Relaxed point defects in BeCN2 (I-4m2)

Each is one defect in a periodic cell, named by the atoms that it adds and removes. Nearby atoms may have rearranged, and its site needn't be the most stable one. Unless it was free, the lattice is the bulk crystal's, which may come from another functional.

One N vacancy (Be20C20N39, charge -3), loosely relaxed in r2SCAN:
79
Lattice="2.9699 2.9699 8.5713 7.4247 -4.4548 4.2857 5.9397 8.9096 0" pbc="T T T"
N 3.036 1.55 0.912
N 3.107 4.477 0.936
N 5.886 7.415 0.922
C 3.02 1.526 2.136
C 5.967 4.428 2.092
C 5.883 7.404 2.146
C 8.844 7.453 2.138
C 5.986 1.483 2.153
N 5.879 4.37 3.317
N 3.007 1.498 3.354
N 5.934 1.46 3.384
N 8.898 1.468 3.442
N 8.813 4.409 3.378
N 5.881 7.374 3.362
N 8.821 7.391 3.354
N 5.937 -1.522 3.461
Be 7.42 1.426 4.306
Be 4.43 1.469 4.321
Be 10.414 1.508 4.278
Be 4.411 4.418 4.298
Be 7.356 4.418 4.279
Be 7.336 7.399 4.282
Be 10.283 4.557 4.352
Be 10.22 7.274 4.387
Be 13.079 4.593 4.582
Be 6.856 -1.624 4.861
N 4.401 -0.032 5.21
N 7.366 2.93 5.241
N 10.364 2.963 5.213
N 7.322 5.894 5.191
N 10.296 5.915 5.203
N 7.377 8.865 5.168
N 7.396 -0.047 5.272
N 4.419 2.942 5.296
C 12.673 5.937 6.029
C 11.196 5.921 6.269
C 10.416 -0.006 6.439
C 10.347 2.971 6.432
C 7.574 5.923 6.39
C 7.411 8.895 6.383
C 10.388 8.914 6.431
C 7.425 0.009 6.5
C 4.37 3.024 6.527
C 7.384 2.968 6.463
N 13.381 5.973 7.347
N 4.938 6 7.485
N 10.748 5.961 7.544
N 7.731 5.956 7.602
N 7.432 8.931 7.616
N 10.337 -0.037 7.658
N 7.435 0.088 7.712
N 7.393 3.001 7.687
N 10.337 2.953 7.656
N 4.348 3.124 7.746
N 10.422 8.982 7.651
Be 8.72 -2.929 8.248
Be 9.311 5.97 8.329
Be 12.117 6.017 8.388
Be 6.19 5.985 8.529
Be 8.915 8.947 8.538
Be 5.943 0.039 8.595
Be 8.893 -0.014 8.647
Be 11.83 2.937 8.576
Be 8.911 2.967 8.623
Be 5.874 3.052 8.593
N 11.806 1.428 9.402
N 9.05 7.451 9.449
N 8.871 -1.508 9.496
N 5.892 1.557 9.486
N 9.025 4.466 9.507
N 11.968 7.502 9.515
N 8.9 1.486 9.583
N 11.938 4.336 9.569
C 12.106 1.478 10.607
C 11.863 7.445 10.727
C 14.822 7.403 10.726
C 8.937 1.475 10.818
C 11.895 4.37 10.778
N 14.794 7.436 11.949

One N vacancy (Be20C20N39, charge +1), relaxed in r2SCAN:
79
Lattice="2.9699 2.9699 8.5713 7.4247 -4.4548 4.2857 5.9397 8.9096 0" pbc="T T T"
N 2.916 1.478 0.937
N 5.924 7.368 0.936
C 2.96 1.487 2.158
C 5.937 1.482 2.152
C 5.94 4.44 2.159
C 5.937 7.398 2.159
C 8.916 7.42 2.161
N 8.907 1.497 3.347
N 8.928 4.472 3.35
N 5.981 -1.482 3.398
N 2.983 1.498 3.38
N 5.946 1.507 3.376
N 5.945 4.471 3.382
N 5.946 7.431 3.377
N 8.93 7.433 3.384
Be 7.428 -1.235 4.196
Be 4.47 -1.477 4.301
Be 1.542 1.48 4.295
Be 4.471 1.486 4.301
Be 10.392 1.48 4.292
Be 7.427 1.555 4.292
Be 4.464 4.464 4.296
Be 7.437 4.489 4.294
Be 10.403 4.453 4.292
Be 7.437 7.435 4.295
N 4.46 0.001 5.221
N 10.388 0.002 5.226
N 7.43 0.062 5.232
N 4.459 2.977 5.239
N 7.44 3.012 5.217
N 10.401 2.969 5.205
N 10.457 5.933 5.203
N 7.448 5.964 5.22
N 7.397 8.94 5.189
C 7.43 -2.96 6.133
C 10.396 0.003 6.449
C 7.422 2.991 6.44
C 10.396 2.965 6.43
C 7.421 5.949 6.444
C 10.406 5.93 6.426
C 7.416 8.92 6.416
C 10.397 8.902 6.444
C 7.432 0.033 6.454
C 4.44 2.979 6.457
N 13.378 5.943 7.319
N 10.376 5.93 7.646
N 7.428 8.889 7.638
N 7.432 -0.005 7.672
N 10.401 0 7.674
N 4.426 2.97 7.687
N 7.408 2.965 7.664
N 10.393 2.959 7.654
N 7.4 5.93 7.667
N 10.395 8.894 7.668
Be 8.908 11.63 8.467
Be 8.913 -0.002 8.577
Be 5.93 2.957 8.596
Be 8.899 2.96 8.575
Be 11.878 2.976 8.575
Be 5.927 5.941 8.595
Be 8.884 5.915 8.58
Be 11.797 5.938 8.588
Be 8.907 8.842 8.576
Be 11.877 8.903 8.585
N 8.884 -1.51 9.488
N 5.928 1.469 9.509
N 8.906 1.466 9.521
N 11.884 1.493 9.524
N 8.899 4.432 9.501
N 11.893 4.477 9.469
N 8.904 7.385 9.506
N 11.899 7.39 9.472
C 8.932 1.471 10.739
C 11.866 1.488 10.742
C 11.883 4.476 10.697
C 11.897 7.409 10.7
C 14.86 7.409 10.709
N 14.884 7.419 11.937
N 11.851 1.489 11.973

One N vacancy (Be20C20N39, charge -1, atomic moments summing to 1.2 μB), relaxed in r2SCAN:
79
Lattice="2.9699 2.9699 8.5713 7.4247 -4.4548 4.2857 5.9397 8.9096 0" pbc="T T T"
N 3.032 1.472 0.926
N 5.917 7.369 0.951
C 2.993 1.491 2.148
C 5.943 1.482 2.15
C 8.91 7.422 2.147
C 5.93 4.446 2.157
C 5.928 7.38 2.172
N 8.908 1.482 3.316
N 8.906 4.457 3.299
N 2.976 1.521 3.368
N 5.925 1.507 3.373
N 5.922 4.463 3.382
N 5.935 7.386 3.394
N 8.914 7.448 3.369
N 5.987 -1.515 3.454
Be 4.426 1.511 4.321
Be 7.433 1.494 4.277
Be 10.391 1.48 4.26
Be 7.439 4.472 4.264
Be 10.395 4.467 4.252
Be 7.415 7.446 4.28
Be 10.399 7.425 4.297
Be 4.452 4.463 4.359
Be 13.344 4.552 4.548
Be 7.428 -1.575 4.577
N 4.438 0.004 5.213
N 10.408 0.01 5.242
N 7.434 0.068 5.247
N 7.441 2.997 5.199
N 10.383 2.971 5.195
N 10.34 5.933 5.17
N 7.434 5.95 5.207
N 7.371 8.943 5.157
N 4.444 2.973 5.291
C 7.422 -2.966 5.873
C 7.434 2.98 6.423
C 10.393 2.959 6.42
C 7.426 5.945 6.431
C 10.375 5.927 6.391
C 7.405 8.934 6.379
C 10.39 8.91 6.436
C 7.444 0.046 6.469
C 10.402 0.01 6.468
C 4.426 2.986 6.522
N 13.372 5.941 7.252
N 10.397 2.934 7.645
N 7.431 2.953 7.647
N 10.389 5.924 7.612
N 7.424 8.907 7.609
N 7.447 0.022 7.69
N 10.4 0.007 7.693
N 4.425 3.013 7.744
N 7.428 5.94 7.655
N 10.398 8.908 7.658
Be 12.009 5.932 8.32
Be 8.776 -2.949 8.358
Be 5.954 -0.016 8.563
Be 8.9 -0.015 8.631
Be 8.917 2.936 8.598
Be 5.939 2.968 8.595
Be 11.884 2.958 8.592
Be 5.947 5.93 8.609
Be 8.939 5.926 8.568
Be 8.896 8.91 8.562
N 11.916 4.477 9.435
N 11.92 7.38 9.42
N 8.861 -1.517 9.511
N 5.938 1.463 9.495
N 8.938 4.435 9.497
N 8.917 7.406 9.504
N 8.917 1.477 9.572
N 11.873 1.496 9.581
C 11.892 7.394 10.641
C 11.892 4.473 10.657
C 14.86 7.414 10.738
C 8.948 1.471 10.802
C 11.861 1.48 10.812
N 11.862 1.447 12.035
N 14.885 7.466 11.967

One N vacancy (Be20C20N39, charge -2, atomic moments summing to 0.6 μB), loosely relaxed in r2SCAN:
79
Lattice="2.9699 2.9699 8.5713 7.4247 -4.4548 4.2857 5.9397 8.9096 0" pbc="T T T"
N 2.993 1.515 0.912
N 5.89 7.407 0.905
C 2.987 1.509 2.135
C 5.97 1.484 2.149
C 5.964 4.434 2.099
C 5.897 7.424 2.129
C 8.868 7.439 2.147
N 5.9 4.407 3.326
N 5.901 7.422 3.346
N 2.982 1.504 3.355
N 5.928 1.468 3.379
N 8.899 1.469 3.414
N 8.848 4.439 3.398
N 8.86 7.402 3.365
N 5.976 -1.535 3.467
Be 7.416 1.443 4.3
Be 4.43 1.469 4.299
Be 10.417 1.494 4.272
Be 7.377 4.448 4.286
Be 13.228 4.43 4.329
Be 4.424 4.462 4.28
Be 7.366 7.42 4.277
Be 10.321 4.559 4.372
Be 10.281 7.281 4.386
Be 6.957 -1.634 4.829
N 7.37 8.932 5.138
N 4.415 -0.02 5.204
N 10.501 0.011 5.207
N 7.38 2.949 5.233
N 10.385 2.955 5.204
N 7.341 5.936 5.194
N 10.349 5.922 5.235
N 7.413 -0.023 5.268
N 4.432 2.964 5.269
C 12.672 6.068 6.179
C 10.413 0 6.427
C 10.357 2.966 6.426
C 7.534 5.938 6.404
C 11.148 5.946 6.354
C 7.411 8.927 6.359
C 10.391 8.908 6.426
C 7.433 0.024 6.495
C 4.378 3.011 6.492
C 7.388 2.968 6.456
N 13.319 5.985 7.407
N 10.353 -0.012 7.649
N 10.344 2.961 7.649
N 7.656 5.936 7.62
N 10.68 5.921 7.595
N 7.437 8.911 7.588
N 10.418 8.948 7.648
N 7.434 0.069 7.71
N 7.388 2.98 7.681
N 4.348 3.062 7.721
Be 8.751 -2.931 8.335
Be 9.222 5.93 8.378
Be 12.02 5.934 8.521
Be 6.125 5.958 8.533
Be 8.918 8.903 8.532
Be 8.901 0.015 8.63
Be 5.889 3.01 8.595
Be 8.908 2.962 8.617
Be 11.837 2.961 8.571
Be 11.878 8.918 8.598
N 11.829 1.469 9.41
N 8.87 -1.499 9.459
N 5.894 1.522 9.493
N 11.939 4.41 9.54
N 8.998 4.461 9.502
N 9.014 7.429 9.452
N 11.948 7.467 9.529
N 8.906 1.488 9.588
C 12.058 1.485 10.631
C 11.875 7.443 10.746
C 14.825 7.4 10.686
C 8.96 1.471 10.822
C 11.895 4.416 10.756
N 12.248 1.502 11.814
N 14.818 7.412 11.911

One Be vacancy (Be19C20N40, charge -2), relaxed in r2SCAN:
79
Lattice="2.9699 2.9699 8.5713 7.4247 -4.4548 4.2857 5.9397 8.9096 0" pbc="T T T"
N 3.023 1.468 0.865
N 5.951 7.023 1.095
C 2.988 -1.486 2.139
C 5.961 1.449 2.122
C 2.972 1.457 2.087
C 5.899 4.377 2.107
C 5.964 7.25 2.261
N 2.948 1.439 3.305
N 5.937 1.521 3.339
N 5.866 4.507 3.322
N 5.944 -1.437 3.371
N 8.9 1.567 3.425
N 8.747 4.481 3.393
N 8.919 7.44 3.362
N 5.976 7.497 3.482
Be 4.461 -1.472 4.285
Be 7.433 -1.377 4.313
Be 4.406 1.518 4.257
Be 10.395 1.511 4.303
Be 7.389 1.601 4.302
Be 4.385 4.444 4.258
Be 7.306 4.525 4.28
Be 10.285 4.465 4.278
Be 7.425 7.489 4.296
N 4.376 2.973 5.066
N 4.455 0.023 5.195
N 10.391 -0.015 5.159
N 7.412 0.169 5.198
N 10.345 2.981 5.239
N 7.337 3.067 5.223
N 7.398 5.986 5.208
N 10.351 5.961 5.211
N 7.491 8.936 5.254
N 7.447 -2.587 5.37
C 4.623 2.964 6.288
C 10.366 0.002 6.38
C 7.398 0.086 6.416
C 7.49 3.006 6.435
C 7.422 5.939 6.425
C 10.405 5.924 6.431
C 10.391 8.902 6.418
C 7.423 -2.803 6.54
C 10.441 2.967 6.456
C 7.444 8.916 6.471
N 4.853 2.954 7.453
N 7.395 -0.011 7.634
N 10.35 0.039 7.596
N 7.609 2.927 7.646
N 7.439 5.885 7.646
N 10.388 8.844 7.639
N 10.499 2.943 7.676
N 10.427 5.874 7.653
N 7.412 8.874 7.692
N 13.354 5.868 7.761
Be 6.044 2.945 8.534
Be 5.938 5.92 8.55
Be 8.903 -2.961 8.572
Be 8.909 -0.056 8.561
Be 9.019 2.89 8.576
Be 11.957 2.976 8.6
Be 8.93 5.826 8.55
Be 11.918 5.901 8.595
Be 8.908 8.8 8.59
Be 11.869 8.888 8.572
N 8.972 -1.489 9.397
N 8.948 1.423 9.501
N 11.87 1.448 9.496
N 5.985 1.47 9.488
N 8.954 4.359 9.473
N 8.902 7.241 9.463
N 11.857 7.422 9.524
N 11.865 4.433 9.559
C 14.675 7.42 10.619
C 8.929 1.461 10.723
C 11.873 1.477 10.716
C 11.783 7.441 10.744
C 11.873 4.478 10.776
N 14.461 7.412 11.79
N 11.882 1.546 11.936

One C vacancy (Be20C19N40, charge -4), loosely relaxed in r2SCAN:
79
Lattice="2.9699 2.9699 8.5713 7.4247 -4.4548 4.2857 5.9397 8.9096 0" pbc="T T T"
N 2.964 1.493 0.892
N 5.944 7.369 0.931
C 2.997 1.486 2.118
C 5.961 1.478 2.148
C 5.949 4.434 2.136
C 5.948 7.401 2.149
C 8.904 7.427 2.148
N 5.854 -1.397 3.306
N 3.035 1.475 3.336
N 5.991 1.508 3.367
N 8.926 1.556 3.427
N 5.959 4.452 3.357
N 8.898 4.458 3.447
N 5.945 7.42 3.375
N 8.904 7.417 3.371
Be 4.486 -1.49 4.295
Be 4.457 1.498 4.265
Be 7.463 1.492 4.312
Be 10.398 1.518 4.275
Be 4.43 4.446 4.272
Be 7.431 4.471 4.301
Be 10.412 4.463 4.295
Be 7.407 7.472 4.277
Be 7.362 -4.305 4.36
Be 7.437 -1.6 4.367
N 7.469 -2.953 4.949
N 4.468 2.974 5.125
N 4.481 0.018 5.208
N 7.431 0.049 5.209
N 10.399 0.003 5.167
N 7.408 2.995 5.23
N 10.393 2.973 5.238
N 7.401 5.945 5.216
N 10.397 5.957 5.224
N 7.517 8.828 5.269
C 4.46 -0.002 6.43
C 7.416 0.009 6.43
C 10.391 -0.003 6.388
C 4.533 2.919 6.359
C 7.417 5.943 6.437
C 10.384 5.943 6.448
C 7.416 2.986 6.452
C 10.391 2.978 6.455
C 7.477 8.84 6.479
N 10.395 0.004 7.606
N 4.542 2.882 7.57
N 7.41 -0.01 7.654
N 7.429 2.983 7.672
N 10.383 2.976 7.675
N 7.43 5.929 7.66
N 10.347 5.919 7.669
N 7.42 8.905 7.712
N 10.381 8.877 7.652
N 13.352 5.892 7.909
Be 12.002 5.907 8.493
Be 14.709 5.986 8.492
Be 8.911 -0.025 8.565
Be 8.909 2.947 8.581
Be 5.884 2.983 8.584
Be 11.892 2.97 8.567
Be 5.892 5.934 8.559
Be 8.91 5.915 8.563
Be 8.893 8.914 8.582
Be 11.885 8.872 8.575
N 11.857 1.447 9.41
N 8.917 1.478 9.433
N 9.019 -1.408 9.497
N 5.94 1.493 9.496
N 8.884 4.433 9.497
N 8.886 7.386 9.486
N 11.792 4.336 9.561
N 11.793 7.504 9.571
C 11.945 1.527 10.64
C 8.899 -1.476 10.711
C 8.841 1.528 10.666
C 11.831 4.383 10.771
C 11.82 7.499 10.784
N 11.963 1.581 11.852
N 14.76 7.33 11.926

One C vacancy (Be20C19N40, charge -3, atomic moments summing to 0.7 μB), relaxed in r2SCAN:
79
Lattice="2.9699 2.9699 8.5713 7.4247 -4.4548 4.2857 5.9397 8.9096 0" pbc="T T T"
N 2.992 1.492 0.894
N 5.932 7.386 0.937
C 2.991 1.489 2.117
C 5.958 1.483 2.146
C 5.943 4.439 2.134
C 8.901 7.431 2.146
C 5.938 7.404 2.157
N 5.887 -1.435 3.344
N 3.019 1.486 3.336
N 5.971 1.496 3.366
N 8.921 1.524 3.399
N 5.948 4.444 3.356
N 8.898 4.449 3.401
N 5.938 7.39 3.38
N 8.903 7.424 3.368
Be 4.471 -1.492 4.293
Be 4.445 1.497 4.277
Be 7.451 1.477 4.302
Be 10.397 1.504 4.272
Be 4.438 4.444 4.289
Be 7.431 4.458 4.284
Be 10.404 4.466 4.28
Be 7.406 7.455 4.275
Be 7.419 -1.61 4.473
Be 13.294 4.59 4.46
N 7.422 -2.967 5.148
N 4.463 0.01 5.207
N 7.432 0.037 5.223
N 10.402 0.003 5.187
N 4.46 2.969 5.16
N 7.418 2.983 5.22
N 10.387 2.971 5.225
N 7.407 5.934 5.207
N 10.359 5.948 5.203
N 7.471 8.85 5.239
C 4.456 0.001 6.43
C 7.423 0.017 6.445
C 10.394 -0.001 6.409
C 4.502 2.947 6.394
C 7.429 2.981 6.443
C 10.392 2.973 6.444
C 7.423 5.937 6.429
C 10.38 5.94 6.424
C 7.445 8.871 6.45
N 10.395 0.007 7.628
N 4.522 2.927 7.605
N 10.368 5.926 7.646
N 7.418 0.026 7.666
N 7.439 2.979 7.664
N 10.391 2.965 7.665
N 7.435 5.937 7.651
N 13.37 5.923 7.71
N 7.42 8.912 7.684
N 10.387 8.899 7.652
Be 8.783 -2.92 8.401
Be 12.015 5.928 8.385
Be 8.904 -0.02 8.58
Be 8.917 2.949 8.587
Be 5.906 2.984 8.582
Be 11.89 2.961 8.576
Be 5.913 5.935 8.567
Be 8.926 5.928 8.556
Be 8.894 8.928 8.573
Be 11.888 8.889 8.571
N 8.972 -1.441 9.494
N 5.936 1.492 9.494
N 8.92 1.481 9.47
N 11.864 1.451 9.454
N 8.904 4.445 9.494
N 11.838 4.377 9.527
N 8.897 7.405 9.484
N 11.831 7.474 9.525
C 8.879 1.505 10.703
C 11.909 1.491 10.687
C 11.865 4.42 10.739
C 14.844 7.428 10.715
C 11.849 7.458 10.739
N 11.933 1.536 11.899
N 14.792 7.374 11.936

One interstitial N atom (Be20C20N41, charge +1), loosely relaxed in r2SCAN:
81
Lattice="2.9699 2.9699 8.5713 7.4247 -4.4548 4.2857 5.9397 8.9096 0" pbc="T T T"
N 5.688 7.293 0.721
N 2.906 1.359 0.879
N 3.086 4.269 0.928
C 5.476 7.177 2.043
C 2.984 1.438 2.096
C 5.991 4.402 2.118
C 8.822 7.395 2.102
C 6.001 1.475 2.193
N 5.739 7.363 3.239
N 3.042 1.542 3.313
N 5.982 4.442 3.339
N 8.865 7.461 3.32
N 5.926 -1.421 3.429
N 6.106 1.527 3.408
N 8.96 4.509 3.428
N 9.175 1.517 3.486
Be 10.74 1.181 4.237
Be 1.519 1.491 4.211
Be 7.337 7.412 4.161
Be 7.418 -1.488 4.325
Be 4.396 -1.333 4.279
Be 7.584 1.493 4.349
Be 4.525 1.574 4.25
Be 4.478 4.488 4.264
Be 7.451 4.462 4.294
Be 10.425 4.736 4.313
N 7.397 8.897 5.047
N 7.388 -3.031 5.197
N 7.51 -0.007 5.24
N 4.454 0.141 5.173
N 4.507 3.029 5.171
N 7.555 2.995 5.249
N 7.351 5.977 5.158
N 10.326 6.194 5.263
N 11.679 2.427 5.421
N 10.78 3.579 5.564
C 7.511 8.797 6.253
C 10.44 -0.074 6.43
C 4.522 0.041 6.385
C 4.43 2.974 6.387
C 7.396 5.905 6.38
C 13.336 5.881 6.421
C 7.478 -0.031 6.463
C 7.435 2.938 6.467
C 10.377 6.084 6.478
C 10.376 3.384 6.752
N 7.601 8.66 7.464
N 10.4 0.063 7.644
N 4.368 2.909 7.608
N 7.43 5.802 7.6
N 13.356 5.909 7.643
N 10.499 8.803 7.599
N 7.456 -0.059 7.684
N 7.33 2.865 7.681
N 10.412 5.884 7.688
N 10.196 2.979 7.856
Be 9.028 8.695 8.408
Be 5.829 2.871 8.545
Be 8.924 -0.021 8.585
Be 5.946 5.795 8.551
Be 8.885 5.837 8.578
Be 11.904 5.906 8.625
Be 11.914 8.826 8.575
Be 8.696 2.885 8.725
Be 11.87 2.961 8.708
N 8.957 -1.539 9.465
N 5.789 1.397 9.453
N 11.848 1.476 9.508
N 8.956 7.341 9.465
N 8.807 1.399 9.565
N 8.811 4.398 9.55
N 11.91 4.429 9.611
N 11.913 7.372 9.553
C 11.848 1.459 10.733
C 14.828 7.415 10.679
C 8.863 1.46 10.785
C 12.039 4.458 10.833
C 11.927 7.419 10.775
N 14.789 7.5 11.903
N 11.862 1.447 11.952
Be 10.331 -1.459 12.765

One interstitial N atom (Be20C20N41, charge +3), loosely relaxed in r2SCAN:
81
Lattice="2.9699 2.9699 8.5713 7.4247 -4.4548 4.2857 5.9397 8.9096 0" pbc="T T T"
N 2.976 1.358 0.924
N 6.117 7.622 1.074
C 3.074 -1.502 2.129
C 2.921 1.443 2.139
C 5.814 1.551 2.173
C 5.945 4.533 2.177
C 6.173 7.576 2.294
N 8.473 1.401 3.29
N 5.985 -1.406 3.371
N 2.876 1.567 3.353
N 5.726 1.566 3.382
N 5.992 4.515 3.393
N 9.008 4.458 3.386
N 9.054 7.419 3.354
N 6.166 7.461 3.503
Be 10.451 4.934 4.041
Be 9.742 0.943 4.192
Be 7.511 -4.327 4.316
Be 7.442 -1.411 4.303
Be 4.53 -1.343 4.314
Be 7.149 1.513 4.319
Be 4.311 1.582 4.312
Be 7.497 4.449 4.317
Be 4.476 4.514 4.316
Be 7.649 7.297 4.262
N 10.842 2.211 4.964
N 7.454 -2.869 5.214
N 4.377 0.094 5.243
N 7.304 0.055 5.232
N 7.454 2.977 5.21
N 4.414 3.052 5.211
N 10.474 6.044 5.228
N 7.533 8.936 5.159
N 10.171 -0.249 5.268
N 7.562 5.918 5.254
C 11.038 2.676 6.166
C 7.205 8.812 6.282
C 7.413 -2.896 6.431
C 4.452 3.027 6.43
C 7.464 2.98 6.432
C 10.407 5.979 6.446
C 10.307 -0.105 6.479
C 7.375 0.035 6.452
C 7.471 5.925 6.472
C 10.338 8.987 6.464
N 10.928 2.976 7.294
N 6.719 8.698 7.458
N 7.437 0.008 7.673
N 10.412 0.073 7.677
N 4.476 2.991 7.651
N 7.438 2.979 7.651
N 10.361 5.937 7.665
N 7.402 5.956 7.695
N 13.322 5.978 7.656
N 10.367 8.971 7.687
N 7.366 9.352 8.43
Be 8.858 -2.816 8.477
Be 5.961 -0.011 8.573
Be 8.902 0.077 8.589
Be 5.916 2.911 8.554
Be 12.087 3.006 8.629
Be 5.912 5.767 8.58
Be 8.894 5.993 8.596
Be 11.859 5.953 8.555
Be 8.598 3.032 8.795
Be 9.14 9.086 8.812
N 8.892 -1.445 9.514
N 5.982 1.446 9.485
N 11.928 1.548 9.486
N 8.932 1.563 9.495
N 8.889 4.503 9.517
N 11.902 4.478 9.471
N 11.841 7.409 9.51
N 8.883 7.529 9.514
C 8.944 -1.452 10.727
C 11.907 1.519 10.709
C 8.956 1.561 10.726
C 11.633 4.438 10.659
C 11.915 7.404 10.723
N 11.89 1.492 11.93
N 14.906 7.478 11.964

One interstitial N atom (Be20C20N41, charge -3), loosely relaxed in r2SCAN:
81
Lattice="2.9699 2.9699 8.5713 7.4247 -4.4548 4.2857 5.9397 8.9096 0" pbc="T T T"
N 2.951 1.527 0.912
N 5.913 7.497 0.939
N 4.535 5.393 1.838
C 2.967 -1.487 2.104
C 2.939 1.503 2.132
C 5.903 1.49 2.1
C 5.694 4.645 2.171
C 5.95 7.491 2.16
N 5.889 -1.517 3.286
N 5.853 1.486 3.319
N 8.754 1.493 3.301
N 8.895 4.461 3.301
N 8.849 7.384 3.323
N 2.933 1.459 3.351
N 5.963 4.38 3.422
N 5.978 7.467 3.385
Be 4.404 -1.475 4.227
Be 7.345 -1.459 4.249
Be 7.363 4.404 4.208
Be 10.352 4.462 4.239
Be 10.172 1.395 4.333
Be 4.401 1.461 4.262
Be 7.305 1.471 4.252
Be 4.523 4.445 4.26
Be 13.352 4.457 4.286
Be 7.418 7.383 4.322
Be 7.448 10.358 4.293
N 4.354 -0.034 5.078
N 10.372 5.947 5.145
N 7.371 -2.94 5.188
N 7.234 -0.004 5.162
N 7.413 2.913 5.2
N 10.285 3.02 5.165
N 7.426 8.893 5.238
N 10.022 0.054 5.295
N 4.469 2.892 5.26
N 7.44 5.909 5.259
C 4.643 0.003 6.288
C 7.43 -2.946 6.408
C 7.506 0.003 6.356
C 10.794 0.258 6.395
C 7.419 2.957 6.416
C 10.366 3.016 6.383
C 10.419 5.965 6.37
C 4.461 2.931 6.474
C 7.432 5.958 6.493
C 7.36 8.896 6.465
N 10.832 8.974 7.451
N 10.556 -0.09 7.646
N 7.653 0.013 7.568
N 7.428 3.02 7.639
N 10.402 3.03 7.608
N 13.408 5.943 7.629
N 10.465 5.982 7.587
N 4.453 3.005 7.7
N 7.426 6.028 7.714
N 7.253 8.886 7.676
Be 9.142 -0.078 8.405
Be 6.14 0.038 8.496
Be 8.936 2.995 8.526
Be 11.894 2.976 8.524
Be 11.917 6.001 8.538
Be 5.954 3.028 8.564
Be 5.8 6.117 8.701
Be 9.032 6.081 8.661
Be 8.307 8.715 9.025
N 8.979 1.488 9.415
N 11.881 4.506 9.435
N 12.08 7.476 9.439
N 8.984 -1.52 9.479
N 6.036 1.523 9.458
N 11.902 1.552 9.503
N 8.939 4.454 9.451
N 9.293 7.382 9.574
C 8.915 1.473 10.632
C 8.941 -1.505 10.696
C 11.855 1.539 10.72
C 11.794 4.492 10.656
C 11.939 7.457 10.652
N 11.805 1.51 11.944
N 14.844 7.421 11.921

One interstitial N atom (Be20C20N41, charge +2, atomic moments summing to 0.7 μB), loosely relaxed in r2SCAN:
81
Lattice="2.9699 2.9699 8.5713 7.4247 -4.4548 4.2857 5.9397 8.9096 0" pbc="T T T"
Be 0.095 0.107 0.03
N 2.971 1.366 0.918
N 6.143 7.621 1.079
C 3.074 -1.503 2.138
C 2.924 1.446 2.133
C 5.823 1.529 2.177
C 5.967 4.502 2.211
C 6.169 7.57 2.298
N 8.489 1.396 3.298
N 2.884 1.559 3.349
N 5.978 -1.413 3.369
N 5.734 1.553 3.387
N 5.996 4.51 3.431
N 9.003 4.465 3.388
N 9.05 7.422 3.361
N 6.151 7.453 3.508
Be 10.465 4.855 4.07
Be 9.818 1.045 4.198
Be 4.524 -1.369 4.324
Be 7.443 -1.422 4.295
Be 7.168 1.505 4.319
Be 4.311 1.57 4.315
Be 4.467 4.521 4.297
Be 7.492 4.466 4.329
Be 7.636 7.349 4.293
N 10.82 2.346 4.937
N 7.516 8.949 5.122
N 7.459 -2.88 5.204
N 10.171 -0.223 5.235
N 7.298 0.041 5.231
N 4.407 3.05 5.208
N 7.457 2.974 5.218
N 10.477 6.013 5.228
N 4.378 0.08 5.254
N 7.562 5.937 5.267
C 10.982 2.707 6.164
C 7.149 8.876 6.251
C 7.41 -2.902 6.422
C 10.31 -0.088 6.445
C 4.458 3.021 6.427
C 7.472 2.973 6.439
C 10.406 5.967 6.449
C 7.368 0.024 6.451
C 7.476 5.938 6.488
C 10.327 8.974 6.477
N 10.909 3.031 7.294
N 6.711 8.763 7.418
N 4.491 2.979 7.647
N 13.315 5.979 7.645
N 7.429 0.005 7.672
N 10.409 0.065 7.65
N 7.45 2.968 7.659
N 7.41 5.948 7.709
N 10.358 5.948 7.667
N 10.35 8.959 7.7
N 7.415 9.375 8.433
Be 8.855 -2.865 8.488
Be 8.912 0.054 8.571
Be 5.927 2.911 8.561
Be 12.054 3.007 8.604
Be 5.905 5.792 8.578
Be 8.897 5.988 8.611
Be 11.857 5.956 8.559
Be 11.89 8.898 8.581
Be 8.637 3.011 8.779
Be 9.087 9.057 8.828
N 8.896 -1.456 9.497
N 5.989 1.447 9.492
N 8.937 1.539 9.495
N 11.907 1.551 9.479
N 8.899 4.476 9.523
N 11.891 4.483 9.475
N 11.856 7.412 9.512
N 8.915 7.481 9.554
C 8.952 -1.45 10.712
C 8.951 1.544 10.725
C 11.893 1.51 10.701
C 11.637 4.439 10.666
C 11.918 7.411 10.727
N 11.88 1.465 11.921
N 14.922 7.491 11.945
